Relaxed surfaces of Sc2NbB5 (Cmcm)

Miller indices refer to the conventional cell with roughly a = 3.4 Å, b = 30.5 Å, c = 3.1 Å. A slab's termination, or an adsorbate's site, needn't be the most stable one. Unless it was free, the lattice is the bulk crystal's, which may come from another functional.

A (1 11 0) slab (50 B, 10 Nb and 20 Sc atoms), relaxed in r2SCAN:
80
Lattice="3.1312 0 0 0 24.3924 0 0 0 24.4233" pbc="T T F"
B 0.783 1.205 7.55
Sc 2.348 3.109 7.624
B 2.348 5.689 7.564
Sc 0.783 7.603 7.703
B 0.783 10.182 7.727
Sc 0.783 23.056 7.736
B 2.348 21.195 7.758
Sc 2.348 12.057 7.873
B 2.348 14.716 7.94
Nb 2.348 18.965 7.925
B 0.783 5.098 8.034
B 2.348 0.639 8.051
B 2.348 9.582 8.188
Nb 0.783 16.422 8.263
B 0.783 14.059 8.421
B 0.783 20.637 8.417
B 0.783 3.897 9.459
B 2.348 8.345 9.572
B 2.348 23.883 9.551
B 0.783 12.809 9.769
Sc 0.783 1.431 9.894
Sc 2.348 5.861 9.898
B 2.348 17.278 9.907
Nb 2.348 21.532 10.002
Sc 0.783 10.315 10.068
B 2.348 3.367 10.169
B 0.783 7.796 10.267
Sc 2.348 14.742 10.291
B 0.783 23.327 10.326
Nb 0.783 19.058 10.382
B 2.348 12.241 10.457
B 0.783 16.65 10.639
B 2.348 2.253 11.625
B 0.783 6.652 11.667
B 2.348 11.078 11.863
Sc 0.783 4.153 11.975
B 2.348 19.932 12.04
Nb 2.348 24.217 11.952
Sc 2.348 8.577 12.106
B 0.783 15.501 12.059
Sc 0.783 13.009 12.317
B 0.783 1.655 12.383
B 2.348 6.086 12.365
Sc 2.348 17.433 12.448
Nb 0.783 21.762 12.472
B 0.783 10.509 12.561
B 2.348 14.935 12.757
B 0.783 19.334 12.799
B 2.348 4.936 13.785
Nb 2.348 2.529 14.041
B 0.783 9.346 13.967
Sc 0.783 6.845 14.132
B 2.348 22.653 14.097
B 2.348 13.791 14.156
B 0.783 18.22 14.254
Nb 0.783 0.055 14.421
Sc 2.348 11.272 14.356
B 0.783 4.309 14.516
Sc 0.783 15.726 14.526
Sc 2.348 20.156 14.53
B 2.348 8.777 14.655
B 0.783 13.242 14.851
B 0.783 22.096 14.873
B 2.348 17.69 14.964
B 2.348 0.95 16.006
B 2.348 7.528 16.002
Nb 2.348 5.165 16.16
B 0.783 12.005 16.235
B 2.348 16.489 16.389
B 0.783 20.947 16.372
Nb 0.783 2.622 16.498
B 0.783 6.871 16.484
Sc 0.783 9.53 16.55
B 0.783 0.392 16.665
B 2.348 11.405 16.696
Sc 2.348 13.984 16.72
Sc 2.348 22.924 16.687
Sc 0.783 18.478 16.8
B 0.783 15.898 16.859
B 2.348 20.382 16.873

A (151) slab (50 B, 10 Nb and 20 Sc atoms), relaxed in r2SCAN:
80
Lattice="4.666 0 0 -1.746 16.3298 0 0 0 24.7597" pbc="T T F"
B 3.099 2.394 7.709
B -0.45 5.501 7.67
Sc 4.352 0.274 7.843
Sc 0.769 3.273 7.792
Nb 1.925 6.1 7.819
B 0.317 15.728 7.805
B -0.723 12.737 7.944
Sc 1.556 13.608 7.966
B 2.976 9.707 8.116
Sc 0.536 10.608 8.123
B 2.046 1.106 8.236
B 3.123 4.083 8.163
B -0.747 14.448 8.353
Nb -0.458 7.746 8.511
B 2.902 11.46 8.506
B 1.873 8.468 8.662
B 2.045 4.577 9.631
B 0.946 1.535 9.655
B 2.806 14.91 9.764
Nb -0.274 5.258 9.929
B 1.785 11.931 9.915
Sc 3.316 2.404 10.038
B 0.781 8.984 10.098
Sc 0.503 15.758 10.136
B 0.974 3.241 10.325
Sc -0.531 12.776 10.284
B 4.581 0.263 10.416
Sc 3.1 9.822 10.451
B 1.796 13.629 10.548
Nb 2.063 6.959 10.574
B 0.77 10.682 10.725
B -0.278 7.658 10.861
B 3.534 0.689 11.837
B -0.064 3.714 11.772
Nb 2.259 4.428 12.041
B 0.751 14.07 11.984
B -0.283 11.122 12.144
Sc 1.204 1.547 12.152
B 3.335 8.157 12.274
Sc -1.584 14.919 12.301
B 3.541 2.397 12.486
Sc 2.047 11.966 12.458
Sc 1.006 9.008 12.608
B 0.746 15.762 12.616
Nb -0.05 6.126 12.719
B -0.287 12.814 12.775
B 3.342 9.866 12.923
B 2.274 6.841 12.988
B 2.488 2.897 13.899
B -0.306 16.202 14.034
Nb 0.146 3.595 14.186
B -1.332 13.255 14.211
Sc 3.776 0.733 14.309
B 2.294 10.292 14.344
B 1.236 7.313 14.434
Sc 0.995 14.108 14.476
Sc -0.039 11.126 14.623
B 1.428 1.57 14.662
Sc 3.56 8.15 14.722
Nb 2.484 5.296 14.831
B -1.322 14.953 14.845
B 2.324 11.974 14.996
B 0.164 5.978 15.129
B 1.264 9.019 15.105
B 0.337 2.087 16.098
Nb 2.668 2.809 16.248
B 2.228 15.424 16.254
B 1.211 12.436 16.407
B 0.164 9.448 16.524
B 3.899 0.848 16.644
B 3.752 6.471 16.597
Sc -0.072 16.276 16.636
Sc -1.092 13.277 16.794
B 1.186 14.148 16.816
Nb 0.284 4.454 16.941
Sc 2.524 10.281 16.917
Sc 1.441 7.281 16.968
B 0.147 11.156 16.955
B 2.659 5.053 17.09
B 3.776 8.16 17.051

A (010) slab (10 B, 2 Nb and 4 Sc atoms), relaxed in r2SCAN:
16
Lattice="3.1312 0 0 0 3.4594 0 0 0 28.3302" pbc="T T F"
Nb 2.348 0 7.524
B 0.783 1.73 8.213
B 2.348 1.73 9.159
Sc 0.783 0 10.043
B 2.348 1.73 11.006
B 0.783 1.73 11.901
Sc 2.348 0 12.794
B 0.783 1.73 13.711
B 2.348 1.73 14.619
Sc 0.783 0 15.536
B 2.348 1.73 16.429
B 0.783 1.73 17.324
Sc 2.348 0 18.287
B 0.783 1.73 19.171
B 2.348 1.73 20.117
Nb 0.783 0 20.807

A (131) slab (50 B, 10 Nb and 20 Sc atoms), relaxed in r2SCAN:
80
Lattice="4.666 0 0 0.8188 15.6559 0 0 0 26.0951" pbc="T T F"
B 2.277 11.464 7.626
Sc 4.623 12.291 7.587
B 2.217 13.053 7.959
Sc 3.548 9.37 8.101
B 1.31 8.487 8.215
B 2.572 4.308 8.348
Nb 0.276 4.914 8.417
B 1.239 10.228 8.35
B 1.425 1.258 8.805
Sc 3.786 2.126 8.752
Nb 2.565 6.627 8.893
B 4.891 7.34 8.944
B 1.482 2.979 9.033
B 1.207 13.901 9.094
Sc 3.501 14.819 9.211
B 0.394 0.059 9.493
B 4.815 10.945 9.683
Sc 2.504 11.817 9.955
B 4.819 12.748 10.053
B 3.802 8.067 10.293
B 0.405 3.66 10.416
Sc 1.462 8.947 10.522
Nb 2.751 4.371 10.621
B 3.796 9.835 10.668
B 3.992 0.643 10.847
Nb 0.421 6.142 11.043
Sc 1.686 1.565 11.116
B 2.748 6.876 11.231
B 4.008 2.424 11.283
B 3.771 13.393 11.395
Sc 1.435 14.279 11.562
B 3.769 15.146 11.783
B 2.746 10.478 12.018
Sc 5.067 11.355 12.192
B 2.733 12.244 12.384
B 2.966 3.094 12.649
B 1.695 7.567 12.561
Nb 0.626 3.843 12.822
Sc 4.029 8.448 12.773
B 1.701 9.354 12.97
B 1.9 0.106 13.125
Sc 4.237 1.012 13.322
Nb 2.974 5.617 13.273
B 0.635 6.366 13.447
B 1.906 1.893 13.534
B 1.686 12.872 13.711
Sc 4.018 13.761 13.903
B 1.673 14.638 14.077
B 0.65 9.97 14.312
Sc 2.985 10.837 14.533
B 0.648 11.723 14.7
B 4.258 7.036 14.812
B 0.852 2.583 14.864
Sc 1.914 7.895 14.979
Nb 3.18 3.318 15.053
B 4.274 8.817 15.249
B 5.289 15.28 15.427
Nb 0.849 5.089 15.474
Sc 2.138 0.513 15.573
B 3.195 5.8 15.679
B 4.464 1.393 15.802
B 4.266 12.368 16.042
Sc 1.915 13.298 16.14
B 4.27 14.171 16.412
B 3.207 9.401 16.602
Sc 0.918 10.297 16.884
B 3.212 11.215 17.001
B 2.119 6.48 17.063
B 3.375 2.12 17.151
Nb 1.035 2.833 17.202
Sc 4.48 7.333 17.343
B 2.176 8.202 17.29
Nb 3.324 4.546 17.678
B 1.028 5.152 17.747
B 3.18 14.887 17.745
B 2.291 0.973 17.88
Sc 0.052 0.09 17.994
B 2.202 12.063 18.136
Sc 4.462 12.825 18.508
B 2.142 13.652 18.469

A (111) slab (50 B, 10 Nb and 20 Sc atoms), relaxed in r2SCAN:
80
Lattice="4.666 0 0 -1.2824 15.3078 0 0 0 26.0741" pbc="T T F"
Sc 3.138 10.876 7.499
B 0.864 10.025 7.695
Sc 4.367 1.143 7.841
B 0.762 11.684 7.756
B 1.966 0.314 8.005
B 1.987 1.93 8.122
B 2.079 5.922 8.45
Nb -0.204 6.518 8.414
Nb 2.092 8.279 8.648
B -0.258 8.96 8.579
Sc 1.987 13.592 8.74
B -0.298 12.669 8.757
B -0.319 14.496 8.864
B 0.972 2.894 9.154
Sc 3.282 3.812 9.176
B 1.013 4.728 9.316
B 3.343 9.912 9.821
Sc 1 10.802 9.943
B 3.327 11.728 9.907
B 4.586 0.04 10.108
B -0.084 1.872 10.242
Sc 2.276 0.95 10.267
B -0.048 5.568 10.587
Nb 2.29 6.318 10.696
Nb -0.05 8.124 10.841
B 2.281 8.876 10.918
B 2.265 12.567 11.116
Sc -0.071 13.46 11.149
B 2.261 14.356 11.228
B 3.538 2.675 11.486
Sc 1.217 3.601 11.543
B 3.549 4.491 11.633
B 1.229 9.765 12.139
Sc 3.557 10.663 12.189
B 1.223 11.594 12.251
Sc 0.162 0.777 12.536
B 1.218 15.183 12.485
B 2.5 1.677 12.612
B 2.503 5.355 12.886
Nb 0.163 6.125 12.946
Nb 2.51 7.951 13.128
B 0.17 8.72 13.188
B 0.173 12.398 13.462
Sc 2.511 13.299 13.538
B 0.173 14.201 13.589
B 1.45 2.482 13.823
Sc 3.782 3.413 13.885
B 1.444 4.311 13.935
B 3.79 9.585 14.441
Sc 1.456 10.475 14.531
B -0.865 11.4 14.588
B -0.87 15.027 14.846
Sc 2.744 0.616 14.925
B 0.408 1.508 14.958
B 0.392 5.2 15.157
Nb 2.723 5.951 15.233
Nb 0.384 7.757 15.378
B 2.721 8.507 15.487
B 2.758 12.204 15.832
Sc 0.397 13.126 15.807
B 2.753 14.035 15.966
Sc 1.673 3.274 16.131
B 4.012 2.348 16.167
B 3.996 4.164 16.253
B 1.66 9.347 16.758
Sc -0.608 10.264 16.898
B 1.701 11.182 16.921
B 1.71 14.888 17.21
Sc 0.686 0.484 17.334
B 2.971 1.406 17.318
Nb 0.581 5.796 17.426
B 2.931 5.115 17.495
B 0.594 8.154 17.624
Nb 2.877 7.558 17.66
B 0.686 12.145 17.952
B 0.707 13.762 18.069
Sc 2.972 12.933 18.234
B 1.911 2.392 18.318
B 1.809 4.05 18.379
Sc 4.201 3.199 18.575

A (101) slab (90 B, 18 Nb and 36 Sc atoms), relaxed in r2SCAN:
144
Lattice="4.666 0 0 0 30.5275 0 0 0 24.1858" pbc="T T F"
Sc 1.767 4.196 7.415
Sc 4.1 11.068 7.415
Sc 4.134 16.639 7.375
Sc 1.801 29.152 7.375
B 4.142 3.371 7.615
B 1.809 11.893 7.615
B 1.859 15.825 7.599
B 1.838 17.444 7.604
B 1.759 21.44 7.626
Nb 4.026 22.036 7.586
Nb 1.693 23.755 7.586
B 4.092 24.351 7.626
B 4.171 28.347 7.604
B 4.192 29.966 7.599
B 4.046 5.028 7.665
B 1.714 10.236 7.665
B 0.545 0.493 8.534
Sc 2.908 1.404 8.463
B 0.531 2.319 8.541
B 2.864 12.944 8.541
Sc 0.575 13.86 8.463
B 2.878 14.77 8.534
Sc 0.561 19.386 8.513
Sc 2.894 26.405 8.513
B 0.498 6.042 8.626
B 2.831 9.222 8.626
B 2.862 18.474 8.567
B 2.818 20.3 8.6
B 0.485 25.491 8.6
B 0.529 27.318 8.567
Nb 2.843 6.725 8.714
Nb 0.51 8.539 8.714
B 1.58 3.182 9.748
B 3.913 12.081 9.748
B 3.925 15.704 9.719
B 3.925 17.538 9.726
B 1.592 28.253 9.726
B 1.592 30.088 9.719
B 1.567 5.019 9.779
B 3.9 10.245 9.779
Sc 1.575 16.621 9.818
B 3.883 21.236 9.802
Nb 1.547 21.994 9.837
Nb 3.88 23.797 9.837
B 1.55 24.555 9.802
Sc 3.908 29.17 9.818
Sc 3.902 4.107 9.851
Sc 1.569 11.156 9.851
B 2.637 0.473 10.892
Sc 0.304 1.368 10.881
B 2.633 2.258 10.901
B 2.627 5.967 10.942
Nb 0.293 6.723 10.94
Nb 2.626 8.54 10.94
B 0.294 9.297 10.942
B 0.3 13.006 10.901
Sc 2.637 13.896 10.881
B 0.304 14.791 10.892
B 0.303 18.432 10.904
Sc 2.623 19.348 10.906
B 0.292 20.241 10.927
B 2.625 25.55 10.927
Sc 0.29 26.443 10.906
B 2.636 27.36 10.904
B 3.677 3.146 12.093
Sc 1.344 4.084 12.093
B 3.677 4.997 12.093
B 1.344 10.267 12.093
Sc 3.677 11.18 12.093
B 1.344 12.117 12.093
B 1.344 15.699 12.093
Sc 3.677 16.614 12.093
B 1.344 17.526 12.093
B 1.344 21.194 12.093
Nb 3.677 21.978 12.093
Nb 1.344 23.814 12.093
B 3.677 24.598 12.093
B 3.677 28.265 12.093
Sc 1.344 29.177 12.093
B 3.677 30.093 12.093
B 0.061 5.967 13.244
Nb 2.396 6.723 13.245
Nb 0.063 8.54 13.245
B 2.394 9.297 13.244
B 0.051 0.473 13.294
Sc 2.384 1.368 13.305
B 0.055 2.258 13.285
B 2.388 13.006 13.285
Sc 0.051 13.896 13.305
B 2.384 14.791 13.294
B 2.385 18.432 13.282
Sc 0.065 19.348 13.279
B 2.396 20.241 13.258
B 0.063 25.55 13.258
Sc 2.398 26.443 13.279
B 0.052 27.36 13.282
Sc 3.452 4.107 14.334
Sc 1.119 11.156 14.334
Nb 1.142 21.994 14.349
Nb 3.474 23.797 14.349
B 1.109 3.182 14.437
B 1.121 5.019 14.407
B 3.454 10.245 14.407
B 3.442 12.081 14.437
Sc 1.113 16.621 14.368
B 3.471 21.236 14.384
B 1.138 24.555 14.384
Sc 3.446 29.17 14.368
B 3.429 15.704 14.467
B 3.429 17.538 14.46
B 1.096 28.253 14.46
B 1.096 30.088 14.467
Nb 4.511 6.725 15.472
Nb 2.178 8.539 15.472
B 2.157 2.319 15.645
B 2.191 6.042 15.56
B 4.524 9.222 15.56
B 4.49 12.944 15.645
B 4.492 18.474 15.619
B 4.537 20.3 15.586
B 2.204 25.491 15.586
B 2.159 27.318 15.619
B 2.143 0.493 15.652
Sc 4.447 1.404 15.723
Sc 2.114 13.86 15.723
B 4.476 14.77 15.652
Sc 2.128 19.386 15.673
Sc 4.461 26.405 15.673
B 3.308 5.028 16.521
B 0.975 10.236 16.521
B 3.212 3.371 16.571
B 0.879 11.893 16.571
B 0.829 15.825 16.586
B 0.85 17.444 16.582
B 0.93 21.44 16.56
Nb 3.328 22.036 16.6
Nb 0.995 23.755 16.6
B 3.263 24.351 16.56
B 3.183 28.347 16.582
B 3.162 29.966 16.586
Sc 0.922 4.196 16.77
Sc 3.255 11.068 16.77
Sc 3.22 16.639 16.811
Sc 0.887 29.152 16.811

A (170) slab (40 B, 8 Nb and 16 Sc atoms), relaxed in r2SCAN:
64
Lattice="3.1312 0 0 0 19.4828 0 0 0 26.0577" pbc="T T F"
Sc 0.783 4.269 7.57
B 0.783 6.733 7.793
B 2.348 6.088 8.16
Sc 2.348 8.582 8.288
B 2.348 17.707 8.384
B 0.783 16.97 8.746
B 2.348 11.083 8.788
Nb 0.783 19.265 8.983
B 0.783 10.404 9.129
Nb 2.348 2.305 9.271
Sc 0.783 12.921 9.288
B 2.348 4.642 9.374
B 0.783 15.425 9.714
B 0.783 3.927 10.009
Sc 0.783 6.45 10.145
B 2.348 14.694 10.211
B 0.783 8.933 10.258
Sc 2.348 17.153 10.624
B 2.348 0.232 10.797
B 2.348 8.259 10.837
Sc 2.348 10.753 11.104
B 2.348 13.252 11.312
B 0.783 18.966 11.372
Nb 0.783 1.906 11.621
Nb 2.348 4.424 11.806
B 0.783 12.553 11.882
B 2.348 6.841 12.018
Sc 0.783 15.029 12.192
B 0.783 17.523 12.509
B 0.783 6.091 12.627
Sc 0.783 8.63 12.759
B 0.783 11.134 12.991
B 2.348 16.814 13.067
Sc 2.348 19.318 13.298
B 2.348 2.374 13.431
B 2.348 10.425 13.549
Sc 2.348 12.919 13.866
B 0.783 1.625 14.039
B 2.348 15.395 14.175
Nb 0.783 4.041 14.251
Nb 2.348 6.559 14.437
B 2.348 8.983 14.686
B 0.783 14.696 14.746
Sc 0.783 17.195 14.954
B 0.783 0.207 15.221
B 0.783 8.233 15.261
Sc 0.783 10.795 15.433
B 0.783 13.254 15.846
B 2.348 19.016 15.8
Sc 2.348 2.015 15.912
B 2.348 4.538 16.049
B 2.348 12.523 16.343
B 0.783 3.823 16.684
Nb 0.783 6.16 16.787
Sc 2.348 15.027 16.769
B 2.348 17.544 16.929
Nb 2.348 8.683 17.075
B 2.348 10.978 17.312
B 0.783 16.865 17.27
B 0.783 10.241 17.674
Sc 0.783 19.366 17.769
B 0.783 2.377 17.898
B 2.348 1.732 18.265
Sc 2.348 4.196 18.488
